Relaxed point defects in Hg3Te8Na16 (R3m)

Each is one defect in a periodic cell, named by the atoms that it adds and removes. Nearby atoms may have rearranged, and its site needn't be the most stable one. Unless it was free, the lattice is the bulk crystal's, which may come from another functional.

One Te vacancy (Hg12Na64Te31), relaxed in r2SCAN+rVV10:
107
Lattice="10.2682 0 0 -5.1341 8.8926 0 20.5365 -11.8567 36.6828" pbc="T T T"
Hg 10.268 0 0.262
Hg 2.702 1.56 0.428
Hg 7.566 1.56 0.428
Hg 5.134 5.772 0.428
Hg -2.04 4.751 1.284
Hg 2.04 4.751 1.284
Hg 0 8.284 1.284
Na 0 2.633 2.482
Na 5.134 2.964 2.547
Na -2.854 7.576 2.482
Na 2.854 7.576 2.482
Hg 0 5.928 3.299
Te 2.552 1.473 3.763
Te 7.717 1.473 3.763
Te 5.134 5.946 3.763
Na 5.134 0.003 4.623
Na 2.57 4.445 4.623
Na 7.698 4.445 4.623
Na 10.268 0 4.851
Na 0 5.928 6.787
Na 2.561 1.479 6.859
Na 7.707 1.479 6.859
Na 5.134 5.935 6.859
Te 5.134 -0.027 7.816
Te 2.544 4.46 7.816
Te 7.724 4.46 7.816
Te 10.268 0 7.932
Na 7.694 -1.486 8.91
Na 12.842 -1.486 8.91
Na 5.134 2.964 8.86
Na 10.268 2.972 8.91
Na 5.134 -0.008 10.978
Na 10.268 0 11.034
Na 2.56 4.45 10.978
Na 7.708 4.45 10.978
Te 7.695 -1.486 12.039
Te 12.841 -1.486 12.039
Te 5.134 2.964 11.999
Te 10.268 2.971 12.039
Na 10.268 -2.97 13.074
Na 15.402 -2.964 13.09
Na 7.696 1.485 13.074
Na 12.84 1.485 13.074
Na 7.699 -1.483 15.177
Na 12.837 -1.483 15.177
Na 5.134 2.964 15.161
Na 10.268 2.966 15.177
Te 10.268 -2.967 16.206
Te 15.402 -2.964 16.219
Te 7.699 1.483 16.206
Te 12.838 1.483 16.206
Na 12.834 -4.447 17.26
Na 17.971 -4.447 17.26
Na 10.268 0 17.254
Na 15.402 0.002 17.26
Na 10.268 -2.965 19.352
Na 15.402 -2.964 19.358
Na 7.7 1.483 19.352
Na 12.836 1.483 19.352
Te 12.834 -4.447 20.391
Te 17.97 -4.447 20.391
Te 10.268 0 20.385
Te 15.402 0.001 20.391
Na 15.402 -5.929 21.437
Na 20.536 -5.928 21.442
Na 12.835 -1.482 21.437
Na 17.97 -1.482 21.437
Na 12.834 -4.447 23.535
Na 17.971 -4.447 23.535
Na 10.268 0 23.53
Na 15.402 0.001 23.535
Te 15.402 -5.93 24.568
Te 20.536 -5.928 24.577
Te 12.834 -1.481 24.568
Te 17.971 -1.481 24.568
Na 17.968 -7.411 25.622
Na 23.105 -7.411 25.622
Na 15.402 -2.964 25.61
Na 20.536 -2.963 25.622
Na 15.402 -5.931 27.711
Na 20.536 -5.928 27.722
Na 12.833 -1.481 27.711
Na 17.972 -1.481 27.711
Te 15.402 -2.964 28.733
Te 17.965 -7.413 28.758
Te 23.108 -7.413 28.758
Te 20.536 -2.959 28.758
Na 20.536 -8.896 29.782
Na 25.671 -8.893 29.811
Na 17.966 -4.445 29.782
Na 23.107 -4.445 29.782
Na 17.979 -7.405 31.916
Na 23.094 -7.405 31.916
Na 15.402 -2.964 31.877
Na 20.536 -2.975 31.916
Te 20.536 -8.901 32.924
Te 17.962 -4.442 32.924
Te 23.111 -4.442 32.924
Te 25.671 -8.893 32.994
Na 23.09 -10.382 34.059
Na 28.251 -10.382 34.059
Na 25.671 -5.913 34.059
Na 20.536 -5.928 34.182
Hg 25.671 -8.893 36.169
Hg 20.536 -8.64 36.158
Hg 18.188 -4.573 36.158
Hg 22.885 -4.573 36.158
